Relaxed structures from a DFT study of InMe3 adsorbed on hydroxylated monoclinic ZrO2(-111), with 4.5 bridging OH per nm²

They can include metastable forms and reference structures, such as a clean host or a free molecule. Learned potentials proposed many of the starting structures, and made any amorphous part.

A slab (C3H21InO78Zr36), relaxed in r2SCAN+rVV10 with the first 45 atoms held:
139
Lattice="11.9703 0 0 -4.9808 11.1149 0 0 0 31" pbc="T T F"
H 0.136 2.003 5.001
H 6.455 5.707 5.001
H 0.808 9.414 5
H 7.439 2.711 5.131
H 1.79 6.416 5.131
H -3.862 10.115 5.135
O -0.314 2.757 5.399
O 6.005 6.461 5.4
O 0.357 10.167 5.4
O 7.946 3.331 5.665
O 2.297 7.037 5.664
O -3.355 10.739 5.665
O 10.665 0.424 6.316
O 5.014 4.129 6.315
O -0.636 7.834 6.316
O 4.149 0.677 6.63
O 8.146 0.699 6.563
Zr 9.684 2.355 6.648
O -1.501 4.382 6.631
O 2.496 4.404 6.561
Zr 4.033 6.059 6.648
O -3.155 8.109 6.562
O 4.819 8.087 6.63
Zr -1.617 9.764 6.647
Zr 3.741 2.632 7.046
Zr -1.91 6.337 7.046
Zr 4.411 10.042 7.046
Zr 6.226 0.108 7.101
Zr 0.575 3.813 7.1
Zr 6.894 7.518 7.101
O 1.75 2.014 7.175
O 8.07 5.719 7.178
O 2.42 9.424 7.178
Zr 0.501 0.4 7.405
Zr 6.821 4.106 7.405
Zr 1.17 7.811 7.405
O 5.89 2.14 7.743
O 0.24 5.845 7.743
O 6.559 9.55 7.743
O -0.659 2.231 8.026
O 5.661 5.936 8.027
O 0.011 9.641 8.027
O 8.57 3.07 8.241
O 2.919 6.775 8.241
O -2.731 10.48 8.24
O 3.795 3.013 8.979
O -1.861 6.701 8.994
O 4.473 10.428 8.992
O 6.686 0.186 9.31
O 1.024 3.905 9.311
O 7.356 7.597 9.33
O 0.239 0.312 9.544
O 6.568 4.023 9.544
O 0.911 7.725 9.544
Zr 5.562 2.027 9.837
Zr -0.094 5.737 9.845
Zr 6.226 9.446 9.865
O 4.25 0.464 10.027
O -1.407 4.165 10.049
O 4.92 7.879 10.024
Zr -0.275 2.335 10.16
Zr 6.041 6.041 10.174
Zr 0.389 9.745 10.167
Zr 8.618 3.544 10.283
Zr 2.97 7.267 10.257
Zr -2.679 10.959 10.251
O 9.75 1.728 10.443
O 4.087 5.444 10.399
O -1.567 9.128 10.4
Zr 8.433 0.152 10.583
Zr 2.776 3.877 10.568
Zr -2.877 7.56 10.598
O 1.791 1.875 10.852
O 8.098 5.553 10.918
O 2.457 9.291 10.883
O 7.294 1.984 11.086
O 1.65 5.706 11.105
O -3.996 9.401 11.113
O 4.558 2.942 11.409
O -1.103 6.601 11.447
O 5.216 10.309 11.472
O -0.199 2.834 12.191
O 6.08 6.499 12.205
O 0.431 10.174 12.187
O 3.332 7.366 12.389
O -2.301 11.068 12.384
O 8.938 3.619 12.496
O 8.122 0.057 12.694
O 2.45 3.749 12.663
O -3.22 7.447 12.7
Zr 1.562 1.765 12.999
Zr 2.18 9.182 13.024
Zr 7.82 5.465 13.063
O 0.25 0.188 13.206
Zr 7.704 2.021 13.334
Zr 2.139 5.797 13.317
O 0.938 7.586 13.309
Zr -3.559 9.492 13.318
Zr 4.572 3.253 13.357
Zr -1.064 6.964 13.389
Zr 5.262 10.716 13.438
O 6.592 3.849 13.454
O 5.709 1.431 13.608
Zr -1.235 3.57 13.775
O 0.205 5.198 13.823
O 4.176 5.229 13.775
Zr 4.964 7.264 13.789
O -1.476 8.912 13.798
O 6.488 8.923 13.826
Zr -0.692 10.948 13.77
O 9.781 1.643 13.943
O 3.301 1.779 14.146
O -2.336 5.43 14.104
O 3.988 9.179 14.095
O 0.488 2.519 14.7
O 6.693 6.32 14.77
O 1.089 10.047 14.752
O 3.031 6.857 15.03
O -2.68 10.551 15.008
H 1.633 10.714 15.195
H 7.198 6.899 15.349
H 1.852 0.185 15.417
O 7.691 1.808 15.446
H 0.945 2.965 15.416
H 2.581 7.607 15.434
H 11.429 0.258 15.656
H 6.88 2.01 15.921
H -0.778 4.465 15.884
H 4.965 10.384 15.992
C 10.622 0.049 16.367
C -1.503 3.92 16.503
In 9.503 1.882 16.735
H 9.68 4.639 16.734
H 6.104 10.741 17.261
H -0.93 3.766 17.429
H 7.758 3.12 18.472
C 8.34 2.2 18.554
H 7.653 1.371 18.733
H 8.988 2.291 19.427

A slab (C3H21InO78Zr36), relaxed in r2SCAN+rVV10 with the first 45 atoms held:
139
Lattice="11.9703 0 0 -4.9808 11.1149 0 0 0 31" pbc="T T F"
H 0.136 2.003 5.001
H 6.455 5.707 5.001
H 0.808 9.414 5
H 7.439 2.711 5.131
H 1.79 6.416 5.131
H -3.862 10.115 5.135
O -0.314 2.757 5.399
O 6.005 6.461 5.4
O 0.357 10.167 5.4
O 7.946 3.331 5.665
O 2.297 7.037 5.664
O -3.355 10.739 5.665
O 10.665 0.424 6.316
O 5.014 4.129 6.315
O -0.636 7.834 6.316
O 4.149 0.677 6.63
O 8.146 0.699 6.563
Zr 9.684 2.355 6.648
O -1.501 4.382 6.631
O 2.496 4.404 6.561
Zr 4.033 6.059 6.648
O -3.155 8.109 6.562
O 4.819 8.087 6.63
Zr -1.617 9.764 6.647
Zr 3.741 2.632 7.046
Zr -1.91 6.337 7.046
Zr 4.411 10.042 7.046
Zr 6.226 0.108 7.101
Zr 0.575 3.813 7.1
Zr 6.894 7.518 7.101
O 1.75 2.014 7.175
O 8.07 5.719 7.178
O 2.42 9.424 7.178
Zr 0.501 0.4 7.405
Zr 6.821 4.106 7.405
Zr 1.17 7.811 7.405
O 5.89 2.14 7.743
O 0.24 5.845 7.743
O 6.559 9.55 7.743
O -0.659 2.231 8.026
O 5.661 5.936 8.027
O 0.011 9.641 8.027
O 8.57 3.07 8.241
O 2.919 6.775 8.241
O -2.731 10.48 8.24
O 3.796 3.014 8.979
O -1.86 6.702 8.993
O 4.473 10.428 8.992
O 6.686 0.186 9.309
O 1.024 3.905 9.31
O 7.356 7.598 9.33
O 0.239 0.313 9.544
O 6.569 4.024 9.544
O 0.911 7.726 9.544
Zr 5.562 2.027 9.836
Zr -0.093 5.737 9.845
Zr 6.226 9.447 9.865
O 4.25 0.465 10.025
O -1.407 4.166 10.047
O 4.92 7.879 10.022
Zr -0.275 2.336 10.16
Zr 6.041 6.042 10.173
Zr 0.389 9.745 10.167
Zr 8.618 3.545 10.282
Zr 2.97 7.268 10.256
Zr -2.679 10.96 10.251
O 9.75 1.729 10.444
O 4.088 5.444 10.4
O -1.566 9.129 10.401
Zr 8.433 0.153 10.583
Zr 2.776 3.877 10.567
Zr -2.877 7.561 10.597
O 1.79 1.876 10.852
O 8.099 5.555 10.918
O 2.456 9.292 10.883
O 7.295 1.984 11.085
O 1.651 5.706 11.105
O -3.996 9.402 11.113
O 4.556 2.939 11.409
O -1.103 6.601 11.447
O 5.216 10.309 11.472
O -0.197 2.839 12.189
O 6.081 6.505 12.203
O 0.432 10.177 12.187
O 3.333 7.367 12.389
O -2.3 11.069 12.383
O 8.94 3.621 12.495
O 8.122 0.059 12.695
O 2.451 3.75 12.663
O -3.219 7.45 12.7
Zr 1.563 1.766 12.998
Zr 2.181 9.184 13.024
Zr 7.821 5.467 13.061
O 0.25 0.19 13.203
Zr 7.706 2.025 13.334
Zr 2.14 5.798 13.316
O 0.938 7.588 13.307
Zr -3.558 9.493 13.317
Zr 4.573 3.254 13.356
O 6.591 3.852 13.443
Zr -1.063 6.966 13.388
Zr 5.262 10.717 13.437
O 5.712 1.433 13.614
Zr -1.234 3.571 13.774
O 0.207 5.199 13.824
O 4.178 5.23 13.774
Zr 4.966 7.265 13.789
O -1.475 8.914 13.799
O 6.49 8.925 13.83
Zr -0.692 10.95 13.77
O 9.783 1.644 13.938
O 3.302 1.78 14.144
O -2.335 5.431 14.101
O 3.989 9.18 14.095
O 0.491 2.518 14.701
O 6.693 6.32 14.769
O 1.089 10.046 14.753
O 3.029 6.857 15.029
O -2.682 10.554 15.007
H 1.63 10.712 15.2
H 7.198 6.905 15.342
H 1.847 0.186 15.416
O 7.7 1.851 15.449
H 0.958 2.98 15.401
H 2.578 7.605 15.435
H 11.419 0.28 15.658
H 6.892 2.066 15.925
H -0.757 4.475 15.875
H 4.954 10.409 16.003
C 10.616 0.07 16.373
C -1.485 3.941 16.499
In 9.51 1.91 16.742
H 9.702 4.667 16.722
H 6.103 10.762 17.264
H -0.914 3.789 17.426
H 7.755 3.155 18.462
C 8.356 2.248 18.564
H 7.687 1.412 18.772
H 9.009 2.376 19.429

A slab (C3H21InO78Zr36), relaxed in r2SCAN+rVV10 with the first 45 atoms held:
139
Lattice="11.9703 0 0 -4.9808 11.1149 0 0 0 31" pbc="T T F"
H 0.136 2.003 5.001
H 6.455 5.707 5.001
H 0.808 9.414 5
H 7.439 2.711 5.131
H 1.79 6.416 5.131
H -3.862 10.115 5.135
O -0.314 2.757 5.399
O 6.005 6.461 5.4
O 0.357 10.167 5.4
O 7.946 3.331 5.665
O 2.297 7.037 5.664
O -3.355 10.739 5.665
O 10.665 0.424 6.316
O 5.014 4.129 6.315
O -0.636 7.834 6.316
O 4.149 0.677 6.63
O 8.146 0.699 6.563
Zr 9.684 2.355 6.648
O -1.501 4.382 6.631
O 2.496 4.404 6.561
Zr 4.033 6.059 6.648
O -3.155 8.109 6.562
O 4.819 8.087 6.63
Zr -1.617 9.764 6.647
Zr 3.741 2.632 7.046
Zr -1.91 6.337 7.046
Zr 4.411 10.042 7.046
Zr 6.226 0.108 7.101
Zr 0.575 3.813 7.1
Zr 6.894 7.518 7.101
O 1.75 2.014 7.175
O 8.07 5.719 7.178
O 2.42 9.424 7.178
Zr 0.501 0.4 7.405
Zr 6.821 4.106 7.405
Zr 1.17 7.811 7.405
O 5.89 2.14 7.743
O 0.24 5.845 7.743
O 6.559 9.55 7.743
O -0.659 2.231 8.026
O 5.661 5.936 8.027
O 0.011 9.641 8.027
O 8.57 3.07 8.241
O 2.919 6.775 8.241
O -2.731 10.48 8.24
O 3.795 3.013 8.979
O -1.861 6.702 8.994
O 4.473 10.428 8.992
O 6.686 0.185 9.309
O 1.024 3.905 9.31
O 7.356 7.598 9.33
O 0.239 0.312 9.544
O 6.568 4.023 9.544
O 0.911 7.725 9.544
Zr 5.562 2.027 9.836
Zr -0.094 5.737 9.845
Zr 6.225 9.446 9.865
O 4.25 0.464 10.026
O -1.408 4.165 10.046
O 4.919 7.879 10.023
Zr -0.275 2.335 10.158
Zr 6.04 6.041 10.173
Zr 0.389 9.745 10.167
Zr 8.617 3.545 10.282
Zr 2.969 7.267 10.257
Zr -2.68 10.959 10.251
O 9.75 1.729 10.444
O 4.087 5.444 10.4
O -1.567 9.128 10.401
Zr 8.433 0.152 10.583
Zr 2.776 3.876 10.568
Zr -2.877 7.561 10.598
O 1.789 1.875 10.853
O 8.098 5.554 10.918
O 2.456 9.291 10.883
O 7.294 1.984 11.085
O 1.649 5.705 11.106
O -3.996 9.401 11.113
O 4.556 2.94 11.41
O -1.103 6.599 11.448
O 5.215 10.308 11.472
O -0.198 2.842 12.188
O 6.08 6.502 12.204
O 0.431 10.175 12.187
O 3.332 7.366 12.389
O -2.301 11.069 12.383
O 8.938 3.62 12.494
O 8.121 0.057 12.695
O 2.45 3.749 12.664
O -3.22 7.448 12.7
Zr 1.562 1.765 12.999
Zr 2.18 9.182 13.024
Zr 7.82 5.465 13.061
O 0.249 0.19 13.203
Zr 7.705 2.022 13.335
Zr 2.139 5.797 13.318
O 0.937 7.586 13.307
Zr -3.559 9.492 13.317
Zr 4.572 3.253 13.356
O 6.591 3.85 13.447
Zr -1.063 6.964 13.389
Zr 5.261 10.716 13.438
O 5.71 1.432 13.611
Zr -1.235 3.569 13.769
O 0.206 5.198 13.829
O 4.177 5.229 13.775
Zr 4.965 7.264 13.789
O -1.476 8.912 13.799
O 6.489 8.924 13.828
Zr -0.692 10.948 13.77
O 9.783 1.645 13.935
O 3.301 1.78 14.145
O -2.336 5.428 14.102
O 3.988 9.179 14.094
O 0.486 2.519 14.703
O 6.692 6.319 14.769
O 1.089 10.046 14.752
O 3.029 6.856 15.03
O -2.683 10.553 15.007
H 1.631 10.712 15.198
H 7.197 6.903 15.345
H 1.846 0.184 15.418
O 7.697 1.829 15.447
H 0.955 2.986 15.399
H 2.579 7.605 15.436
H 11.421 0.277 15.647
H 6.888 2.035 15.923
H -0.789 4.446 15.901
H 4.964 10.393 15.994
C 10.622 0.059 16.363
C -1.529 3.928 16.525
H 9.648 4.654 16.708
In 9.501 1.887 16.752
H 6.115 10.75 17.251
H -0.979 3.811 17.469
H 7.696 3.033 18.498
C 8.318 2.138 18.57
H 7.668 1.277 18.736
H 8.957 2.246 19.449

The free adsorbate (C3H9In), relaxed in r2SCAN+rVV10:
13
C3H9In
In 0.011 -0.005 -0.021
C -1.531 -0.073 1.504
H -2.053 -1.029 1.508
H -2.256 0.729 1.362
H -1.073 0.068 2.486
C 0.763 -1.854 -0.867
H -0.031 -2.349 -1.43
H 1.071 -2.534 -0.072
H 1.607 -1.684 -1.534
C 0.778 1.921 -0.658
H 1.55 1.822 -1.419
H -0.034 2.531 -1.057
H 1.196 2.456 0.197
